Relaxed surfaces of Ag3InP2O8 (C2/m)

Miller indices refer to the conventional cell with roughly a = 8.8 Å, b = 5.6 Å, c = 7.5 Å, beta = 94.2°. A slab's termination, or an adsorbate's site, needn't be the most stable one. Unless it was free, the lattice is the bulk crystal's, which may come from another functional.

A (111) slab (18 Ag, 6 In, 48 O and 12 P atoms), relaxed in r2SCAN with the first 34 atoms held:
84
Lattice="5.1646 0 0 -0.2549 17.7324 0 0 0 25.9818" pbc="T T F"
O 2.474 0.095 10.938
O 4.929 8.961 10.938
Ag 4.67 6.247 11.061
Ag 1.96 15.113 11.061
O 4.411 3.532 11.183
O 1.701 12.398 11.183
Ag 2.084 4.299 11.709
Ag 4.539 13.165 11.709
O 0.186 1.423 12.253
O 2.64 10.289 12.253
O 1.234 6.294 12.413
O 3.688 15.16 12.413
P 4.532 2.686 12.485
P 1.822 11.552 12.485
O 3.078 2.348 12.928
O 0.368 11.214 12.928
In 1.968 0.504 12.991
In 4.422 9.37 12.991
O 3.313 7.525 13.054
O 0.603 16.392 13.054
P 1.858 7.188 13.497
P 4.313 16.054 13.497
O -0.008 3.58 13.569
O 2.447 12.446 13.569
O 1.04 8.451 13.729
O 3.495 17.317 13.729
Ag 4.306 5.575 14.273
Ag 1.597 14.441 14.273
O 1.98 6.342 14.799
O 4.434 15.208 14.799
Ag 1.72 3.627 14.921
Ag 4.175 12.493 14.921
O 1.461 0.912 15.044
O 3.916 9.778 15.044
O 1.817 5.834 7.359
O -0.031 15.098 7.422
Ag 0.326 7.251 7.919
Ag 4.519 17.176 7.874
O 3.369 4.003 8.15
O 0.769 12.866 8.232
Ag 2.364 15.399 8.156
O 4.255 8.899 8.512
O 3.491 13.523 8.506
P -0.187 14.022 8.506
O 1.639 17.426 8.498
P 2.395 5.14 8.574
O 3.827 1.173 9.097
In 4.889 3.099 9.198
O 1.218 10.065 9.233
In 2.29 11.855 9.235
O 1.213 4.559 9.436
P 2.371 0.741 9.511
O 1.43 1.919 9.537
O 3.146 6.098 9.526
P 4.893 9.75 9.605
O 4.137 11.085 9.78
O 0.081 14.66 9.913
Ag 2.242 8.099 9.981
Ag 4.538 16.834 10.62
Ag 4.307 1.906 15.362
Ag 1.439 10.641 16.001
O 3.6 4.08 16.069
O 4.708 7.655 16.202
P 3.952 8.989 16.377
O 2.25 16.821 16.444
P 1.564 0.266 16.471
O 0.534 12.642 16.456
O 2.467 14.181 16.546
In 1.391 6.885 16.747
O 2.462 8.675 16.749
In 3.956 15.641 16.784
O -0.147 17.567 16.885
P 1.285 13.6 17.408
O 2.042 1.314 17.484
P 3.867 4.717 17.476
O 0.189 5.217 17.476
O 4.59 9.84 17.47
O 2.911 5.874 17.75
Ag 1.316 3.34 17.825
O 0.311 14.737 17.832
Ag 4.326 1.564 18.108
Ag 3.354 11.489 18.063
O 3.711 3.642 18.56
O 1.863 12.906 18.622

A (111) slab (9 Ag, 3 In, 24 O and 6 P atoms), relaxed in r2SCAN with the first 16 atoms held:
42
Lattice="5.1646 0 0 2.4548 8.8662 0 0 0 25.8593" pbc="T T F"
O 2.474 0.095 10.938
Ag 4.67 6.247 11.061
O 4.411 3.532 11.183
Ag 2.084 4.299 11.709
O 5.35 1.423 12.253
O 6.398 6.294 12.413
P 4.532 2.686 12.485
O 3.078 2.348 12.928
In 1.968 0.504 12.991
O 3.313 7.525 13.054
P 7.023 7.188 13.497
O 5.157 3.58 13.569
O 6.205 8.451 13.729
Ag 4.306 5.575 14.273
O 1.98 6.342 14.799
Ag 1.72 3.627 14.921
O 2.657 6.216 7.41
Ag 7.219 8.26 7.971
O 3.392 3.945 8.193
Ag 5 6.627 8.19
O 6.144 4.686 8.508
P 2.484 5.143 8.498
O 4.312 8.737 8.489
O 3.897 1.164 9.139
In 4.946 3.047 9.24
P 2.412 0.816 9.561
O 1.603 2.109 9.647
O 2.799 5.758 9.891
Ag 7.32 8.051 10.753
O 1.466 1.025 14.99
O 4.792 7.918 16.284
P 1.464 0.294 16.365
Ag 4.081 1.839 16.439
O 3.178 3.836 16.52
O 5.129 5.344 16.573
O 2.436 8.752 16.656
In 6.553 6.901 16.75
P 3.911 4.854 17.439
O 1.96 1.23 17.465
O 2.929 5.994 17.782
Ag 0.832 2.866 18.196
O 4.445 4.216 18.707

A (001) slab (12 Ag, 4 In, 32 O and 8 P atoms), relaxed in r2SCAN with the first 22 atoms held:
56
Lattice="5.1646 0 0 0.7345 9.331 0 0 0 29.0733" pbc="T T F"
O 0.863 1.244 12.359
P 2.317 1.8 12.39
O 2.195 3.353 12.359
O 3.812 5.91 12.359
P 5.266 6.466 12.39
O 5.145 8.018 12.359
Ag 5.033 3.348 13.289
Ag 2.818 8.014 13.289
O 2.942 1.405 13.738
O 0.727 6.071 13.738
Ag 4.67 0.313 14.537
Ag 2.455 4.978 14.537
O 4.183 3.886 15.335
O 1.968 8.551 15.335
Ag 2.091 1.943 15.784
Ag 5.041 6.608 15.784
O 4.929 1.938 16.714
P 4.808 3.491 16.684
O 1.098 4.047 16.714
O 2.714 6.604 16.714
P 2.593 8.156 16.684
O 4.047 8.712 16.714
Ag 0.375 0.654 7.521
O 4.708 2.824 7.843
O 2.206 8.139 8.025
Ag 2.815 1.731 8.678
Ag 0.536 6.367 8.677
O 1.388 4.094 9.121
P 5.333 3.139 9.223
O 4.404 8.696 9.218
P 3.041 7.918 9.302
O 3.392 6.409 9.412
O 0.706 1.766 9.746
O 4.315 3.685 10.222
O 2.261 8.355 10.551
In 2.689 4.861 10.78
In 4.929 0.153 10.871
O 3.18 1.29 11.244
O 0.918 5.934 11.219
O 3.944 4.001 17.829
O 1.777 8.688 17.854
In 2.196 5.138 18.202
In 4.436 0.43 18.293
O 5.598 6.267 18.522
O 2.809 1.606 18.851
O 1.254 3.525 19.327
O 4.467 8.213 19.661
P 4.819 6.704 19.772
P 1.792 2.152 19.851
O 3.455 5.926 19.856
O 0.572 1.197 19.952
Ag 4.31 3.56 20.396
Ag 2.158 8.255 20.396
O 5.653 6.483 21.049
O 2.416 2.467 21.23
Ag 1.585 4.637 21.553

A (112) slab (12 Ag, 4 In, 32 O and 8 P atoms), relaxed in r2SCAN with the first 26 atoms held:
56
Lattice="5.1646 0 0 0.2398 12.1173 0 0 0 25.9297" pbc="T T F"
O 4.411 2.079 10.804
O 1.098 8.981 11.025
O 0.425 11.856 11.146
P 4.808 8.52 11.337
Ag 2.084 2.638 11.547
Ag 4.67 4.691 11.552
Ag 2.091 6.744 11.558
In 2.207 10.75 11.552
P 4.532 0.862 11.768
O 3.99 9.643 11.959
O 3.078 0.401 12.08
O 4.929 7.303 12.301
O 1.234 4.305 12.85
O 5.157 1.364 13.08
O 1.701 10.483 13.628
O 3.313 5.268 13.849
O 2.64 8.143 13.971
P 1.858 4.807 14.162
Ag 1.72 0.978 14.377
Ag 4.306 3.031 14.383
In 4.422 7.037 14.377
Ag 4.539 11.042 14.371
P 1.822 9.266 14.593
O 1.04 5.93 14.784
O 0.368 8.805 14.905
O 1.98 3.59 15.126
O 2.653 10.8 7.214
Ag 5.127 10.904 7.194
O 3.459 0.891 7.865
O 0.963 0.535 8.038
O 1.808 5.388 8.089
P 2.599 12.011 8.23
O 3.808 3.846 8.27
Ag 3.324 9.157 8.5
In 4.92 2.151 8.756
P 2.511 4.35 8.949
Ag 0.248 6.39 9.111
O 1.57 3.129 9.242
O 2.808 11.412 9.614
O 4.156 7.943 10.035
O 2.896 4.96 10.331
O 3.494 0.709 15.599
O 2.474 9.843 15.895
O 3.822 6.375 16.316
O 4.82 2.54 16.688
Ag 1.218 11.396 16.819
P 3.879 1.319 16.981
In 1.471 3.518 17.174
Ag 3.306 8.629 17.429
O 2.582 1.823 17.66
P 4.031 5.776 17.7
O 4.582 0.281 17.841
O 0.263 5.134 17.891
O 2.931 4.778 18.064
Ag 1.503 6.882 18.736
O 3.977 6.986 18.715

A (11-2) slab (12 Ag, 4 In, 32 O and 8 P atoms), relaxed in r2SCAN with the first 26 atoms held:
56
Lattice="5.1646 0 0 -1.2293 11.6256 0 0 0 27.2259" pbc="T T F"
O 0.68 0.77 11.161
Ag -0.371 4.096 11.193
P 1.619 9.747 11.414
O 1.956 3.506 11.912
In 2.462 1.425 12.141
O 2.702 5.887 12.071
Ag -0.735 7.238 12.141
O 0.994 8.59 12.211
O 1.74 10.97 12.37
P 2.077 4.729 12.867
O 4.245 2.081 13.121
Ag -1.098 10.38 13.089
O 0.623 5.141 13.242
O 1.352 1.329 13.984
O 2.895 4.389 14.105
Ag 1.844 7.715 14.137
P -0.102 1.741 14.358
O 4.171 7.125 14.856
O -0.248 9.506 15.015
In -0.487 5.045 15.085
Ag 1.48 10.857 15.085
O 4.438 0.583 15.155
O 0.02 2.964 15.314
P -0.873 8.348 15.812
Ag 2.346 2.374 16.033
O 1.295 5.7 16.065
O -0.158 6.119 7.493
O 3.502 8.229 7.812
Ag 0.162 4.204 8.289
P 4.007 6.86 8.376
O 2.864 5.887 8.749
O 3.663 11.583 8.979
O 0.644 2.323 9.138
In -1 9.582 9.296
Ag 2.732 3.716 9.385
O -0.463 7.402 9.69
P -0.089 1.182 9.892
O 0.879 10.039 10.114
O 3.671 1.757 10.319
Ag 1.344 6.416 10.334
O 3.087 9.352 11.081
O 2.823 8.743 16.145
Ag 0.632 0.054 16.892
O 3.468 4.713 16.907
O -0.133 8.057 17.112
P 2.064 5.288 17.334
O 1.209 10.693 17.536
Ag 4.408 2.754 17.841
In 1.746 8.513 17.93
O 1.331 4.147 18.088
O 2.247 6.513 18.247
O 4.276 0.582 18.477
P 1.904 11.235 18.85
Ag 1.813 2.266 18.937
O 2.409 9.867 19.414
O 2.134 0.351 19.733
